Relaxed surfaces of Ni15Zn4Mn (P4/mmm)

Miller indices refer to the conventional cell with roughly a = 3.5 Å, c = 17.7 Å. A slab's termination, or an adsorbate's site, needn't be the most stable one. Unless it was free, the lattice is the bulk crystal's, which may come from another functional.

A (115) slab (4 Mn, 60 Ni and 16 Zn atoms, net moment 48 μB), relaxed in r2SCAN:
80
Lattice="5.0043 0 0 2.5022 21.605 0 0 0 20.4179" pbc="T T F"
Zn 2.502 2.9 7.044
Zn 5.004 7.196 7.05
Zn 5.004 15.798 7.034
Zn 2.502 11.502 7.052
Mn 2.502 20.155 7.076
Ni 1.267 0.734 7.225
Ni 3.737 0.734 7.225
Ni 5.004 2.877 7.207
Ni 1.245 5.04 7.218
Ni 3.759 5.04 7.218
Ni 2.502 7.197 7.217
Ni 1.254 9.348 7.22
Ni 3.75 9.348 7.22
Ni 5.004 11.506 7.219
Ni 3.756 13.655 7.213
Ni 6.252 13.655 7.213
Ni 2.502 15.827 7.217
Ni 3.755 17.962 7.197
Ni 6.254 17.962 7.197
Ni 5.004 20.166 7.203
Ni 2.502 1.447 9.191
Zn 5.004 1.438 9.233
Ni 1.271 3.579 9.174
Ni 3.733 3.579 9.174
Zn 2.502 5.749 9.232
Ni 5.004 5.766 9.18
Ni 1.233 7.893 9.18
Ni 3.772 7.893 9.18
Ni 2.502 10.08 9.184
Zn 5.004 10.06 9.236
Ni 3.737 12.206 9.18
Ni 6.272 12.206 9.18
Zn 2.502 14.369 9.22
Ni 5.004 14.399 9.174
Ni 3.767 16.529 9.179
Ni 6.242 16.529 9.179
Ni 2.502 18.718 9.174
Mn 5.004 18.707 9.208
Ni 3.737 20.868 9.187
Ni 6.272 20.868 9.187
Ni 1.268 2.154 11.238
Ni 3.737 2.154 11.238
Ni 2.502 4.281 11.234
Zn 5.004 4.3 11.181
Ni 1.233 6.468 11.238
Ni 3.772 6.468 11.238
Zn 2.502 8.612 11.185
Ni 5.004 8.594 11.238
Ni 1.271 10.782 11.244
Ni 3.733 10.782 11.244
Ni 2.502 12.913 11.226
Zn 5.004 12.922 11.185
Ni 3.77 15.097 11.231
Ni 6.239 15.097 11.231
Ni 5.004 17.247 11.244
Mn 2.502 17.258 11.209
Ni 3.74 19.436 11.239
Ni 6.269 19.436 11.239
Ni 2.502 21.566 11.244
Zn 5.004 21.596 11.198
Ni 1.248 0.705 13.205
Ni 3.756 0.705 13.205
Ni 5.004 2.854 13.199
Ni 1.254 5.013 13.198
Ni 3.75 5.013 13.198
Ni 2.502 7.164 13.201
Ni 1.245 9.32 13.2
Ni 3.759 9.32 13.2
Ni 5.004 11.483 13.211
Ni 3.737 13.627 13.193
Ni 6.271 13.627 13.193
Ni 2.502 15.799 13.215
Ni 3.752 18.003 13.221
Ni 6.257 18.003 13.221
Ni 5.004 20.138 13.201
Mn 5.004 15.811 13.342
Zn 2.502 2.858 13.366
Zn 5.004 7.164 13.368
Zn 2.502 11.46 13.374
Zn 2.502 20.167 13.384

A (115) slab with H2O added as an adsorbate (2 H, 4 Mn, 60 Ni, 1 O and 16 Zn atoms, net moment 48.1 μB), relaxed in r2SCAN with the first 40 atoms held:
83
Lattice="5.0043 0 0 2.5022 21.605 0 0 0 20.4179" pbc="T T F"
Zn 2.502 2.9 5.794
Zn 5.004 7.196 5.8
Zn 2.502 11.502 5.802
Zn 5.004 15.798 5.784
Mn 2.502 20.155 5.826
Ni 3.755 17.962 5.947
Ni 6.254 17.962 5.947
Ni 1.267 0.734 5.975
Ni 3.737 0.734 5.975
Ni 5.004 2.877 5.957
Ni 1.245 5.04 5.968
Ni 3.759 5.04 5.968
Ni 2.502 7.197 5.967
Ni 1.254 9.348 5.97
Ni 3.75 9.348 5.97
Ni 5.004 11.506 5.969
Ni 3.756 13.655 5.963
Ni 6.252 13.655 5.963
Ni 2.502 15.827 5.967
Ni 5.004 20.166 5.953
Ni 2.502 1.447 7.941
Ni 1.271 3.579 7.924
Ni 3.733 3.579 7.924
Ni 5.004 5.766 7.93
Ni 1.233 7.893 7.93
Ni 3.772 7.893 7.93
Ni 2.502 10.08 7.934
Ni 3.737 12.206 7.93
Ni 6.272 12.206 7.93
Ni 5.004 14.399 7.924
Ni 3.767 16.529 7.929
Ni 6.242 16.529 7.929
Ni 2.502 18.718 7.924
Ni 3.737 20.868 7.937
Ni 6.272 20.868 7.937
Zn 5.004 1.438 7.983
Zn 2.502 5.749 7.982
Zn 5.004 10.06 7.986
Zn 2.502 14.369 7.97
Mn 5.004 18.707 7.958
Zn 5.005 4.301 9.93
Zn 2.503 8.612 9.935
Zn 5.006 12.919 9.93
Zn 5.005 21.597 9.948
Ni 1.268 2.155 9.989
Ni 3.737 2.155 9.989
Ni 2.503 4.281 9.985
Ni 1.233 6.469 9.989
Ni 3.773 6.469 9.989
Ni 5.005 8.596 9.99
Ni 1.273 10.782 9.996
Ni 3.733 10.782 9.996
Ni 2.502 12.915 9.968
Ni 3.78 15.099 9.991
Ni 6.231 15.099 9.993
Ni 5.006 17.237 10.013
Mn 2.503 17.259 9.95
Ni 3.742 19.438 9.986
Ni 6.269 19.436 9.988
Ni 2.503 21.566 9.995
Ni 5.005 2.855 11.948
Ni 1.255 5.013 11.948
Ni 3.751 5.013 11.948
Ni 3.734 13.613 11.926
Ni 6.278 13.616 11.934
Ni 2.503 15.806 11.939
Ni 1.251 0.707 11.956
Ni 3.756 0.708 11.956
Ni 2.503 7.164 11.953
Ni 1.246 9.32 11.952
Ni 3.761 9.319 11.951
Ni 5.006 11.487 11.967
Ni 3.744 18.013 11.96
Ni 6.268 18.011 11.966
Ni 5.004 20.134 11.952
Zn 2.503 2.86 12.121
Zn 5.005 7.165 12.124
Zn 2.504 11.457 12.135
Zn 2.503 20.173 12.142
Mn 5.009 15.813 12.197
O 4.798 15.706 14.401
H 4.452 14.818 14.569
H 4.085 16.312 14.641

A (115) slab with H2O added as an adsorbate (2 H, 4 Mn, 60 Ni, 1 O and 16 Zn atoms, net moment 48.1 μB), relaxed in r2SCAN with the first 40 atoms held:
83
Lattice="5.0043 0 0 2.5022 21.605 0 0 0 20.4179" pbc="T T F"
Zn 2.502 2.9 5.794
Zn 5.004 7.196 5.8
Zn 2.502 11.502 5.802
Zn 5.004 15.798 5.784
Mn 2.502 20.155 5.826
Ni 3.755 17.962 5.947
Ni 6.254 17.962 5.947
Ni 1.267 0.734 5.975
Ni 3.737 0.734 5.975
Ni 5.004 2.877 5.957
Ni 1.245 5.04 5.968
Ni 3.759 5.04 5.968
Ni 2.502 7.197 5.967
Ni 1.254 9.348 5.97
Ni 3.75 9.348 5.97
Ni 5.004 11.506 5.969
Ni 3.756 13.655 5.963
Ni 6.252 13.655 5.963
Ni 2.502 15.827 5.967
Ni 5.004 20.166 5.953
Ni 2.502 1.447 7.941
Ni 1.271 3.579 7.924
Ni 3.733 3.579 7.924
Ni 5.004 5.766 7.93
Ni 1.233 7.893 7.93
Ni 3.772 7.893 7.93
Ni 2.502 10.08 7.934
Ni 3.737 12.206 7.93
Ni 6.272 12.206 7.93
Ni 5.004 14.399 7.924
Ni 3.767 16.529 7.929
Ni 6.242 16.529 7.929
Ni 2.502 18.718 7.924
Ni 3.737 20.868 7.937
Ni 6.272 20.868 7.937
Zn 5.004 1.438 7.983
Zn 2.502 5.749 7.982
Zn 5.004 10.06 7.986
Zn 2.502 14.369 7.97
Mn 5.004 18.707 7.958
Zn 2.503 8.614 9.934
Zn 5.005 12.923 9.936
Zn 5.005 21.595 9.936
Ni 1.254 2.151 9.999
Ni 3.754 2.151 9.997
Ni 2.502 4.279 9.971
Zn 5.006 4.281 9.954
Ni 1.23 6.468 9.983
Ni 3.775 6.47 9.98
Ni 5.005 8.597 9.989
Ni 1.272 10.783 9.995
Ni 3.734 10.784 9.995
Ni 2.503 12.914 9.977
Ni 3.77 15.096 9.983
Ni 6.239 15.096 9.983
Ni 5.005 17.245 9.997
Mn 2.503 17.256 9.962
Ni 3.74 19.434 9.992
Ni 6.27 19.434 9.992
Ni 2.504 21.563 9.992
Ni 1.254 0.674 11.945
Ni 3.75 0.675 11.942
Ni 1.268 5.037 11.94
Ni 3.737 5.039 11.931
Ni 2.504 7.178 11.949
Ni 3.737 13.625 11.945
Ni 6.273 13.624 11.945
Zn 2.505 2.852 12.049
Ni 1.246 9.327 11.951
Ni 3.761 9.327 11.952
Ni 5.005 11.486 11.965
Ni 2.503 15.795 11.967
Ni 3.752 17.997 11.975
Ni 6.258 17.997 11.975
Ni 5.005 20.128 11.951
Ni 5.011 2.848 12.08
Zn 5.006 7.174 12.122
Zn 2.503 11.462 12.13
Mn 5.005 15.807 12.097
Zn 2.502 20.156 12.148
O 5.032 2.956 14.234
H 4.656 2.094 14.466
H 4.357 3.606 14.474

A (115) slab with NH3 added as an adsorbate (3 H, 4 Mn, 1 N, 60 Ni and 16 Zn atoms, net moment 47.9 μB), relaxed in r2SCAN with the first 40 atoms held:
84
Lattice="5.0043 0 0 2.5022 21.605 0 0 0 20.4179" pbc="T T F"
Zn 2.502 2.9 5.794
Zn 5.004 7.196 5.8
Zn 2.502 11.502 5.802
Zn 5.004 15.798 5.784
Mn 2.502 20.155 5.826
Ni 3.755 17.962 5.947
Ni 6.254 17.962 5.947
Ni 1.267 0.734 5.975
Ni 3.737 0.734 5.975
Ni 5.004 2.877 5.957
Ni 1.245 5.04 5.968
Ni 3.759 5.04 5.968
Ni 2.502 7.197 5.967
Ni 1.254 9.348 5.97
Ni 3.75 9.348 5.97
Ni 5.004 11.506 5.969
Ni 3.756 13.655 5.963
Ni 6.252 13.655 5.963
Ni 2.502 15.827 5.967
Ni 5.004 20.166 5.953
Ni 2.502 1.447 7.941
Ni 1.271 3.579 7.924
Ni 3.733 3.579 7.924
Ni 5.004 5.766 7.93
Ni 1.233 7.893 7.93
Ni 3.772 7.893 7.93
Ni 2.502 10.08 7.934
Ni 3.737 12.206 7.93
Ni 6.272 12.206 7.93
Ni 5.004 14.399 7.924
Ni 3.767 16.529 7.929
Ni 6.242 16.529 7.929
Ni 2.502 18.718 7.924
Ni 3.737 20.868 7.937
Ni 6.272 20.868 7.937
Zn 5.004 1.438 7.983
Zn 2.502 5.749 7.982
Zn 5.004 10.06 7.986
Zn 2.502 14.369 7.97
Mn 5.004 18.707 7.958
Zn 5.005 4.3 9.93
Zn 2.503 8.611 9.935
Zn 5.005 12.918 9.929
Mn 2.503 17.259 9.946
Zn 5.005 21.597 9.948
Ni 1.268 2.154 9.989
Ni 3.737 2.154 9.989
Ni 2.503 4.281 9.985
Ni 1.233 6.469 9.989
Ni 3.773 6.468 9.989
Ni 5.005 8.596 9.99
Ni 1.273 10.781 9.996
Ni 3.733 10.782 9.996
Ni 2.503 12.917 9.969
Ni 3.781 15.099 9.994
Ni 6.229 15.099 9.994
Ni 5.005 17.234 10.014
Ni 3.743 19.437 9.987
Ni 6.267 19.437 9.987
Ni 2.503 21.565 9.995
Ni 5.005 2.854 11.948
Ni 1.255 5.013 11.948
Ni 3.751 5.013 11.948
Ni 3.733 13.617 11.93
Ni 6.277 13.616 11.929
Ni 2.502 15.812 11.935
Ni 1.251 0.706 11.957
Ni 3.756 0.706 11.957
Ni 2.503 7.164 11.953
Ni 1.246 9.319 11.951
Ni 3.76 9.319 11.952
Ni 5.005 11.486 11.965
Ni 3.741 18.009 11.96
Ni 6.27 18.009 11.959
Ni 5.006 20.132 11.952
Zn 2.503 2.859 12.121
Zn 5.005 7.165 12.123
Zn 2.503 11.457 12.134
Zn 2.503 20.172 12.143
Mn 5.006 15.813 12.211
N 4.998 15.747 14.373
H 5.605 15.003 14.704
H 4.062 15.558 14.717
H 5.312 16.625 14.773

A (115) slab with NH3 added as an adsorbate (3 H, 4 Mn, 1 N, 60 Ni and 16 Zn atoms, net moment 48 μB), relaxed in r2SCAN with the first 40 atoms held:
84
Lattice="5.0043 0 0 2.5022 21.605 0 0 0 20.4179" pbc="T T F"
Zn 2.502 2.9 5.794
Zn 5.004 7.196 5.8
Zn 2.502 11.502 5.802
Zn 5.004 15.798 5.784
Mn 2.502 20.155 5.826
Ni 3.755 17.962 5.947
Ni 6.254 17.962 5.947
Ni 1.267 0.734 5.975
Ni 3.737 0.734 5.975
Ni 5.004 2.877 5.957
Ni 1.245 5.04 5.968
Ni 3.759 5.04 5.968
Ni 2.502 7.197 5.967
Ni 1.254 9.348 5.97
Ni 3.75 9.348 5.97
Ni 5.004 11.506 5.969
Ni 3.756 13.655 5.963
Ni 6.252 13.655 5.963
Ni 2.502 15.827 5.967
Ni 5.004 20.166 5.953
Ni 2.502 1.447 7.941
Ni 1.271 3.579 7.924
Ni 3.733 3.579 7.924
Ni 5.004 5.766 7.93
Ni 1.233 7.893 7.93
Ni 3.772 7.893 7.93
Ni 2.502 10.08 7.934
Ni 3.737 12.206 7.93
Ni 6.272 12.206 7.93
Ni 5.004 14.399 7.924
Ni 3.767 16.529 7.929
Ni 6.242 16.529 7.929
Ni 2.502 18.718 7.924
Ni 3.737 20.868 7.937
Ni 6.272 20.868 7.937
Zn 5.004 1.438 7.983
Zn 2.502 5.749 7.982
Zn 5.004 10.06 7.986
Zn 2.502 14.369 7.97
Mn 5.004 18.707 7.958
Zn 2.503 8.614 9.934
Zn 5.005 12.923 9.935
Zn 5.005 21.596 9.935
Ni 1.248 2.15 10
Ni 3.758 2.15 10
Ni 2.502 4.277 9.966
Zn 5.005 4.275 9.96
Ni 1.229 6.468 9.981
Ni 3.776 6.468 9.981
Ni 5.005 8.597 9.99
Ni 1.271 10.783 9.995
Ni 3.734 10.784 9.995
Ni 2.502 12.914 9.978
Ni 3.77 15.096 9.983
Ni 6.239 15.096 9.983
Ni 5.005 17.245 9.996
Mn 2.503 17.256 9.962
Ni 3.74 19.434 9.991
Ni 6.27 19.434 9.991
Ni 2.503 21.563 9.992
Ni 1.255 0.674 11.942
Ni 3.751 0.674 11.941
Ni 1.271 5.043 11.933
Ni 3.736 5.044 11.932
Ni 2.503 7.18 11.949
Ni 3.737 13.625 11.945
Ni 6.273 13.625 11.945
Zn 2.504 2.852 12.026
Ni 1.246 9.328 11.952
Ni 3.76 9.328 11.952
Ni 5.005 11.487 11.964
Ni 2.503 15.795 11.967
Ni 3.753 17.997 11.975
Ni 6.258 17.997 11.975
Ni 5.005 20.129 11.951
Ni 5.006 2.855 12.137
Zn 5.005 7.176 12.123
Zn 2.503 11.463 12.13
Mn 5.005 15.808 12.097
Zn 2.503 20.155 12.148
N 4.996 2.996 14.173
H 4.847 2.063 14.548
H 0.868 3.35 14.54
H 4.255 3.601 14.512
